Relaxed point defects in CuAsSe (Pnma)

Each is one defect in a periodic cell, named by the atoms that it adds and removes. Nearby atoms may have rearranged, and its site needn't be the most stable one. Unless it was free, the lattice is the bulk crystal's, which may come from another functional.

One Cu vacancy (As16Cu15Se16), relaxed in r2SCAN:
47
Lattice="0 7.8444 -5.5792 0 -15.6887 0 -11.7517 0 0" pbc="T T T"
Cu -9.768 -2.993 -5.146
Cu -9.765 0.981 -5.091
Cu -9.768 4.954 -5.146
As -5.686 -6.864 -4.755
As -5.709 -2.941 -4.787
As -5.71 0.981 -4.786
As -5.709 4.902 -4.787
Se -1.903 -6.864 -4.686
Se -1.955 -2.944 -4.704
Se -1.964 0.981 -4.699
Se -1.955 4.905 -4.704
Se -7.844 -6.864 -3.746
Se -7.856 -2.935 -3.663
Se -7.856 4.896 -3.663
As -11.468 -6.864 -3.626
As -11.554 -2.957 -3.592
As -11.571 0.981 -3.574
Se -7.848 0.981 -3.644
As -11.554 4.918 -3.592
Cu -3.894 -10.791 -3.282
Cu -3.848 -6.864 -3.267
Cu -3.894 -2.937 -3.282
Cu -3.9 0.981 -3.274
Cu -7.855 -8.782 -2.341
Cu -7.855 -4.946 -2.341
Cu -7.918 -0.992 -2.254
Cu -7.918 2.953 -2.254
As -0.148 -12.731 -1.993
As -0.166 -8.788 -2.026
As -0.166 -4.94 -2.026
As -0.148 -0.997 -1.993
Se -3.915 -12.747 -1.901
Se -3.909 -8.829 -1.908
Se -3.909 -4.899 -1.908
Se -3.915 -0.981 -1.901
Se -9.779 -8.831 -0.882
Se -9.779 -4.897 -0.882
Se -9.829 -12.853 -0.828
As -6.067 -12.755 -0.778
As -6.068 -8.821 -0.798
As -6.068 -4.906 -0.798
As -6.067 -0.973 -0.778
Se -9.829 -0.875 -0.828
Cu -1.972 -12.754 -0.493
Cu -1.966 -8.825 -0.497
Cu -1.966 -4.903 -0.497
Cu -1.972 -0.974 -0.493

One Se vacancy (As16Cu16Se15), loosely relaxed in r2SCAN:
47
Lattice="0 7.8444 -5.5792 0 -7.8444 -5.5792 -11.7517 0 0" pbc="T T T"
As -6.017 0.987 -10.252
Se -2.006 0.993 -10.287
As -11.603 0.974 -9.179
Cu -4.032 0.978 -9.018
Cu -3.889 -2.925 -8.835
As -0.153 -4.888 -7.566
Cu -7.839 -1.379 -7.604
As -0.178 -0.985 -7.59
As -0.175 2.945 -7.585
Cu -7.834 3.363 -7.602
Se -3.867 -4.907 -7.513
Se -3.853 -0.931 -7.522
Se -3.858 2.898 -7.527
Se -9.713 -4.879 -6.503
Se -9.796 -0.953 -6.441
As -5.953 -1.01 -6.361
Se -9.784 2.898 -6.445
As -5.953 2.974 -6.351
As -6 -5.021 -6.336
Cu -1.964 -4.889 -6.076
Cu -1.956 -0.958 -6.07
Cu -1.959 2.964 -6.076
Cu -1.972 6.893 -6.083
Cu -10.144 -6.891 -5.391
Cu -9.795 -2.95 -5.108
Cu -9.786 4.874 -5.105
Cu -9.784 0.967 -5.031
As -5.665 -3.003 -4.813
As -5.69 0.984 -4.774
As -5.65 4.972 -4.786
Se -1.973 -2.934 -4.706
Se -1.964 0.99 -4.707
Se -1.97 4.918 -4.708
Se -7.83 -2.945 -3.738
Se -7.83 0.978 -3.668
Se -7.828 4.899 -3.72
As -11.58 -2.953 -3.603
As -11.59 0.976 -3.566
As -11.577 4.902 -3.605
Cu -3.909 -2.97 -3.274
Cu -3.901 0.959 -3.279
Cu -7.748 -1.005 -2.314
Cu -7.743 2.956 -2.308
As -0.167 -0.993 -1.994
Se -3.889 -0.999 -1.923
Se -9.725 -1.037 -0.94
As -6.023 -0.878 -0.743

One Se vacancy (As16Cu16Se15, charge -2), loosely relaxed in r2SCAN:
47
Lattice="0 7.8444 -5.5792 0 -7.8444 -5.5792 -11.7517 0 0" pbc="T T T"
Se -2.188 1.001 -10.171
Cu -8.953 0.959 -10.064
As -6.46 0.984 -10.132
As -11.287 0.99 -9.284
Se -7.825 -2.722 -9.184
Cu -4.329 0.986 -9.002
Cu -3.923 -2.938 -8.948
Cu -7.889 -0.308 -8.168
Cu -7.918 2.289 -8.138
As -0.055 -0.892 -7.635
As -0.086 2.873 -7.64
Se -3.899 -4.878 -7.53
As -0.134 -4.934 -7.452
Se -3.948 -0.955 -7.541
Se -3.973 2.912 -7.528
Se -9.691 -0.992 -6.46
As -6.112 -0.897 -6.471
Se -9.729 2.933 -6.462
Se -9.699 -4.986 -6.364
As -6.058 -4.922 -6.363
As -6.136 2.858 -6.438
Cu -1.946 -0.928 -6.174
Cu -1.958 2.942 -6.164
Cu -2.024 -4.955 -6.03
Cu -2.024 6.972 -6.029
Cu -9.721 -2.967 -5.062
Cu -9.781 0.96 -5.059
Cu -9.741 4.882 -5.064
As -5.744 -2.957 -4.86
As -5.714 0.98 -4.805
As -5.76 4.905 -4.847
Se -1.925 -2.895 -4.728
Se -1.954 0.989 -4.701
Se -1.936 4.891 -4.73
Se -7.812 -3.185 -3.594
As -11.544 -2.904 -3.56
Se -7.838 0.963 -3.629
As -11.551 4.87 -3.556
As -11.574 0.981 -3.534
Cu -3.91 -2.965 -3.35
Cu -3.911 0.961 -3.279
Cu -7.839 -1.123 -2.301
Cu -7.843 3.062 -2.313
Se -3.9 -1.019 -1.924
As -0.147 -0.934 -1.877
Se -9.709 -0.928 -0.79
As -6.073 -0.949 -0.768

One Se vacancy (As16Cu16Se15, charge -4), loosely relaxed in r2SCAN:
47
Lattice="0 7.8444 -5.5792 0 -7.8444 -5.5792 -11.7517 0 0" pbc="T T T"
Se -2.37 0.932 -10.239
Cu -8.993 1.008 -9.902
As -6.669 1.138 -9.689
As -11.253 0.934 -9.318
Se -7.76 -2.751 -9.179
Cu -4.389 0.947 -8.967
Cu -3.913 -2.943 -8.936
Cu -7.834 2.508 -8.064
Cu -7.932 -0.244 -8.009
As -0.066 -0.896 -7.679
As -0.057 2.822 -7.692
Se -4.006 -4.911 -7.562
As -0.157 -4.978 -7.484
Se -3.946 -0.969 -7.53
Se -3.935 2.885 -7.512
Se -9.721 -0.996 -6.458
As -6.113 -0.89 -6.453
Se -9.696 2.982 -6.471
Se -9.726 -4.974 -6.392
As -6.095 2.952 -6.391
As -6.149 -5.041 -6.252
Cu -1.917 -0.967 -6.181
Cu -1.895 2.938 -6.188
Cu -2.1 -5.097 -6.137
Cu -2.046 6.946 -6.131
Cu -9.741 -2.975 -5.064
Cu -9.771 0.987 -5.09
Cu -9.707 4.955 -5.053
As -5.799 -3 -4.894
Se -1.941 -3.009 -4.856
As -5.696 5.039 -4.888
As -5.701 0.996 -4.83
Se -1.933 0.971 -4.734
Se -1.932 4.882 -4.744
Se -7.829 0.956 -3.657
As -11.582 -2.954 -3.605
Se -7.842 -3.008 -3.593
As -11.557 0.925 -3.551
As -11.548 4.85 -3.572
Cu -3.915 -3.105 -3.491
Cu -3.89 0.934 -3.302
Cu -7.833 3.039 -2.322
Cu -7.733 -1.043 -2.153
Se -3.853 -1.14 -2.122
As -0.113 -0.988 -1.891
Se -9.657 -0.839 -0.748
As -5.882 -0.793 -0.739

One Se vacancy (As16Cu16Se15, charge -3, atomic moments summing to 0.6 μB), loosely relaxed in r2SCAN:
47
Lattice="0 7.8444 -5.5792 0 -7.8444 -5.5792 -11.7517 0 0" pbc="T T T"
Se -2.3 0.974 -10.195
Cu -8.945 0.962 -9.971
As -6.516 1.033 -10.027
As -11.232 0.964 -9.305
Se -7.797 -2.694 -9.166
Cu -4.367 0.982 -8.99
Cu -3.93 -2.906 -8.935
Cu -7.851 -0.279 -8.093
Cu -7.832 2.293 -8.107
As -0.038 -0.88 -7.661
As -0.05 2.841 -7.67
Se -3.945 -4.875 -7.552
As -0.152 -4.939 -7.466
Se -3.945 -0.938 -7.523
Se -3.954 2.902 -7.509
Se -9.689 -0.989 -6.452
Se -9.695 2.943 -6.461
Se -9.723 -4.982 -6.373
As -6.11 -0.891 -6.449
As -6.127 2.863 -6.424
As -6.101 -4.941 -6.345
Cu -1.915 -0.94 -6.188
Cu -1.906 2.936 -6.176
Cu -2.061 -5.014 -6.065
Cu -2.043 6.963 -6.052
Cu -9.739 -2.966 -5.067
Cu -9.782 0.97 -5.061
Cu -9.711 4.902 -5.063
As -5.767 -2.978 -4.857
As -5.74 4.985 -4.86
Se -1.946 -2.937 -4.781
As -5.707 0.981 -4.814
Se -1.949 0.981 -4.716
Se -1.938 4.887 -4.731
Se -7.831 -3.171 -3.595
As -11.565 -2.919 -3.578
Se -7.834 0.964 -3.637
As -11.544 4.867 -3.57
As -11.58 0.966 -3.538
Cu -3.917 -3.004 -3.386
Cu -3.905 0.957 -3.284
Cu -7.829 -1.117 -2.271
Cu -7.863 3.068 -2.321
Se -3.891 -1.053 -1.989
As -0.155 -0.954 -1.881
Se -9.708 -0.905 -0.784
As -6.045 -0.899 -0.762

One Se vacancy (As16Cu16Se15, charge -1, atomic moments summing to 0.6 μB), loosely relaxed in r2SCAN:
47
Lattice="0 7.8444 -5.5792 0 -7.8444 -5.5792 -11.7517 0 0" pbc="T T T"
Cu -9.093 0.968 -10.235
Se -2.015 0.995 -10.19
As -6.501 0.974 -10.013
Se -7.8 -2.758 -9.193
As -11.505 0.99 -9.179
Cu -3.947 -2.987 -8.886
Cu -4.299 0.965 -8.881
Cu -7.853 -0.312 -8.289
Cu -7.879 2.278 -8.256
As -0.101 -0.971 -7.589
As -0.106 2.958 -7.583
Se -3.911 -4.925 -7.455
As -0.118 -4.93 -7.495
Se -3.937 -0.995 -7.507
Se -3.946 2.938 -7.518
Se -9.662 -0.934 -6.561
As -6.123 -0.905 -6.47
Se -9.684 2.909 -6.528
Se -9.705 -4.949 -6.373
As -6.127 2.85 -6.449
As -6.088 -4.914 -6.339
Cu -1.957 -0.948 -6.109
Cu -1.964 2.963 -6.109
Cu -1.968 -4.915 -6.04
Cu -1.965 6.92 -6.037
Cu -9.719 -2.898 -5.116
Cu -9.772 0.965 -5.076
Cu -9.704 4.869 -5.089
As -5.755 -2.935 -4.862
As -5.733 4.89 -4.853
As -5.715 0.976 -4.818
Se -1.952 -2.912 -4.69
Se -1.964 0.994 -4.693
Se -1.962 4.9 -4.68
Se -7.833 -3.15 -3.628
As -11.54 -2.886 -3.589
As -11.566 0.981 -3.562
Se -7.837 0.96 -3.639
As -11.542 4.862 -3.589
Cu -3.947 -2.928 -3.323
Cu -3.918 0.957 -3.273
Cu -7.831 -1.111 -2.3
Cu -7.846 3.038 -2.322
Se -3.893 -0.996 -1.879
As -0.117 -0.935 -1.91
Se -9.694 -0.922 -0.787
As -6.076 -0.974 -0.743

One Se vacancy (As16Cu16Se15), relaxed in HSE06:
47
Lattice="0 7.8444 -5.5792 0 -7.8444 -5.5792 -11.7517 0 0" pbc="T T T"
As -6.031 0.998 -10.257
Se -1.961 0.982 -10.234
As -11.6 0.974 -9.149
Cu -4.03 0.989 -9
Cu -3.905 -2.922 -8.793
Cu -7.828 -1.334 -7.677
Cu -7.822 3.332 -7.658
As -0.153 -4.891 -7.579
As -0.174 -0.99 -7.599
As -0.163 2.95 -7.599
Se -3.902 -4.909 -7.462
Se -3.87 -0.925 -7.479
Se -3.876 2.895 -7.48
Se -9.751 -4.869 -6.547
Se -9.81 -0.948 -6.504
Se -9.801 2.898 -6.497
As -5.948 -1 -6.351
As -6.017 -5.012 -6.346
As -5.945 2.967 -6.333
Cu -1.966 -4.915 -6.057
Cu -1.952 2.95 -6.053
Cu -1.955 -0.979 -6.029
Cu -1.966 6.875 -6.038
Cu -10.092 -6.873 -5.365
Cu -9.804 -2.933 -5.14
Cu -9.775 0.97 -5.075
Cu -9.8 4.879 -5.138
As -5.667 -3.009 -4.826
As -5.684 0.981 -4.783
As -5.664 4.981 -4.804
Se -1.949 -2.954 -4.659
Se -1.933 0.984 -4.661
Se -1.949 4.903 -4.652
Se -7.816 -2.944 -3.793
Se -7.818 4.91 -3.779
Se -7.804 0.962 -3.713
As -11.583 -2.944 -3.588
As -11.58 0.979 -3.561
As -11.579 4.895 -3.589
Cu -3.908 -2.954 -3.227
Cu -3.893 0.967 -3.245
Cu -7.778 2.951 -2.362
Cu -7.775 -1.02 -2.328
As -0.164 -0.986 -2.003
Se -3.91 -0.989 -1.865
Se -9.764 -1.026 -0.969
As -6.021 -0.874 -0.739

One Se vacancy (As16Cu16Se15, charge -2), relaxed in HSE06:
47
Lattice="0 7.8444 -5.5792 0 -7.8444 -5.5792 -11.7517 0 0" pbc="T T T"
As -6.386 0.971 -10.282
Cu -8.929 0.962 -10.074
Se -2.036 0.979 -10.09
As -11.404 0.995 -9.263
Cu -4.304 1.004 -8.982
Cu -3.939 -2.934 -8.87
Cu -7.873 -0.35 -8.151
Cu -7.892 2.302 -8.15
As -0.097 -0.908 -7.633
As -0.111 2.899 -7.635
Se -3.886 -4.884 -7.472
As -0.109 -4.931 -7.491
Se -3.976 -0.939 -7.482
Se -4.002 2.922 -7.47
Se -9.752 -0.983 -6.512
Se -9.768 2.958 -6.525
Se -9.728 -4.97 -6.417
As -6.035 -4.899 -6.388
As -6.116 -0.887 -6.442
As -6.138 2.86 -6.397
Cu -1.967 -0.932 -6.117
Cu -1.973 2.921 -6.108
Cu -1.973 -4.991 -5.993
Cu -1.968 6.94 -5.985
Cu -9.76 -2.94 -5.098
Cu -9.783 0.989 -5.119
Cu -9.764 4.909 -5.1
As -5.745 -2.949 -4.885
As -5.733 0.981 -4.802
As -5.762 4.894 -4.847
Se -1.921 -2.916 -4.678
Se -1.933 4.88 -4.661
Se -1.939 0.986 -4.646
Se -7.796 -3.207 -3.672
Se -7.828 0.966 -3.657
Se -7.814 5.141 -3.661
As -11.567 -2.905 -3.555
As -11.567 4.877 -3.552
As -11.574 0.984 -3.537
Cu -3.932 -2.945 -3.308
Cu -3.923 0.961 -3.238
Cu -7.842 -1.159 -2.368
Cu -7.84 3.076 -2.349
Se -3.893 -1.015 -1.863
As -0.122 -0.937 -1.918
As -6.056 -1.001 -0.796
Se -9.738 -0.905 -0.845

One Se vacancy (As16Cu16Se15, charge -4), loosely relaxed in HSE06:
47
Lattice="0 7.8444 -5.5792 0 -7.8444 -5.5792 -11.7517 0 0" pbc="T T T"
Se -2.349 0.904 -10.127
Cu -8.944 1.103 -9.973
As -6.636 1.315 -9.78
As -11.205 0.928 -9.381
Cu -4.422 0.959 -9.007
Cu -3.93 -3.025 -8.821
Cu -7.89 -0.269 -8.077
Cu -7.813 2.67 -8.144
As -0.055 2.773 -7.75
As -0.047 -0.852 -7.73
As -0.163 -4.977 -7.491
Se -3.975 -0.964 -7.512
Se -3.953 2.856 -7.458
Se -4.108 -4.992 -7.395
Se -9.725 2.983 -6.56
Se -9.732 -0.986 -6.532
Se -9.769 -4.986 -6.428
As -6.095 -0.901 -6.437
As -6.078 2.906 -6.369
As -6.263 -4.974 -6.2
Cu -1.933 -0.92 -6.177
Cu -1.912 2.904 -6.155
Cu -2.076 -5.14 -6.054
Cu -1.992 6.962 -6.066
Cu -9.77 -2.951 -5.118
Cu -9.768 1.006 -5.148
Cu -9.736 4.927 -5.084
As -5.821 -2.937 -4.878
As -5.667 4.924 -4.895
Se -1.908 -2.992 -4.837
As -5.695 0.973 -4.814
Se -1.92 4.848 -4.665
Se -1.929 0.972 -4.649
Se -7.859 -2.914 -3.655
Se -7.804 0.974 -3.681
Se -7.735 5.109 -3.684
As -11.604 -2.975 -3.606
Cu -3.918 -3.118 -3.451
As -11.563 0.942 -3.539
As -11.562 4.85 -3.548
Cu -3.91 0.887 -3.201
Cu -7.865 3.061 -2.389
Cu -7.676 -1.021 -2.168
Se -3.835 -1.197 -2.032
As -0.085 -0.99 -1.908
Se -9.701 -0.873 -0.831
As -5.82 -0.91 -0.688

One Se vacancy (As16Cu16Se15, charge -3, atomic moments summing to 0.6 μB), loosely relaxed in HSE06:
47
Lattice="0 7.8444 -5.5792 0 -7.8444 -5.5792 -11.7517 0 0" pbc="T T T"
As -6.483 1.047 -10.099
Se -2.247 0.96 -10.117
Cu -8.913 0.999 -10.036
As -11.226 0.968 -9.327
Se -7.786 -2.658 -9.232
Cu -4.354 1.004 -8.983
Cu -3.936 -2.929 -8.871
Cu -7.822 2.319 -8.154
Cu -7.859 -0.289 -8.105
As -0.05 -0.86 -7.686
As -0.058 2.822 -7.693
Se -3.979 -4.895 -7.451
As -0.135 -4.937 -7.492
Se -3.965 -0.928 -7.486
Se -3.986 2.893 -7.448
Se -9.725 -0.993 -6.504
Se -9.728 2.963 -6.521
Se -9.748 -4.98 -6.444
As -6.102 -0.903 -6.429
As -6.128 2.862 -6.389
As -6.118 -4.911 -6.326
Cu -1.931 -0.929 -6.141
Cu -1.926 2.912 -6.139
Cu -2.021 -5.043 -6.018
Cu -1.999 6.96 -6.015
Cu -9.769 -2.962 -5.098
Cu -9.768 0.988 -5.113
Cu -9.751 4.92 -5.083
As -5.773 -2.957 -4.872
As -5.736 4.949 -4.875
As -5.709 0.973 -4.815
Se -1.919 -2.936 -4.721
Se -1.92 4.876 -4.675
Se -1.934 0.985 -4.639
Se -7.821 -3.167 -3.658
Se -7.807 0.975 -3.663
As -11.583 -2.938 -3.562
As -11.573 0.97 -3.538
As -11.57 4.873 -3.545
Cu -3.929 -3.011 -3.345
Cu -3.919 0.958 -3.231
Cu -7.85 3.091 -2.375
Cu -7.826 -1.13 -2.305
Se -3.909 -1.063 -1.923
As -0.126 -0.961 -1.916
As -6.031 -0.959 -0.759
Se -9.748 -0.898 -0.845

One Se vacancy (As16Cu16Se15, charge -1, atomic moments summing to 0.6 μB), loosely relaxed in HSE06:
47
Lattice="0 7.8444 -5.5792 0 -7.8444 -5.5792 -11.7517 0 0" pbc="T T T"
Cu -9.091 0.984 -10.362
Se -1.927 0.992 -10.157
As -6.466 0.979 -10.112
As -11.505 0.985 -9.165
Cu -4.296 0.988 -8.876
Cu -3.945 -2.997 -8.817
Cu -7.841 -0.32 -8.342
Cu -7.835 2.3 -8.347
As -0.09 -0.97 -7.586
As -0.092 2.953 -7.587
As -0.118 -4.929 -7.522
Se -3.945 -0.978 -7.468
Se -3.961 2.933 -7.458
Se -3.959 -4.943 -7.368
Se -9.662 -0.934 -6.621
Se -9.673 2.909 -6.617
As -6.111 -0.904 -6.45
Se -9.746 -4.926 -6.433
As -6.12 2.848 -6.418
As -6.107 -4.867 -6.308
As -6.09 6.806 -6.299
Cu -1.954 -0.96 -6.057
Cu -1.954 2.941 -6.076
Cu -1.962 -4.917 -6.014
Cu -1.957 6.891 -5.993
Cu -9.758 -2.88 -5.129
Cu -9.757 0.984 -5.125
Cu -9.741 4.856 -5.121
As -5.753 -2.898 -4.861
As -5.72 0.97 -4.819
As -5.733 4.854 -4.849
Se -1.949 -2.918 -4.622
Se -1.947 0.989 -4.628
Se -1.944 4.883 -4.617
Se -7.821 -3.142 -3.688
Se -7.811 0.965 -3.661
Se -7.799 5.105 -3.664
As -11.568 -2.895 -3.558
As -11.562 0.983 -3.564
As -11.559 4.865 -3.563
Cu -3.955 -2.902 -3.244
Cu -3.932 0.962 -3.229
Cu -7.843 3.045 -2.36
Cu -7.832 -1.126 -2.333
As -0.12 -0.933 -1.936
Se -3.937 -0.974 -1.787
Se -9.742 -0.942 -0.85
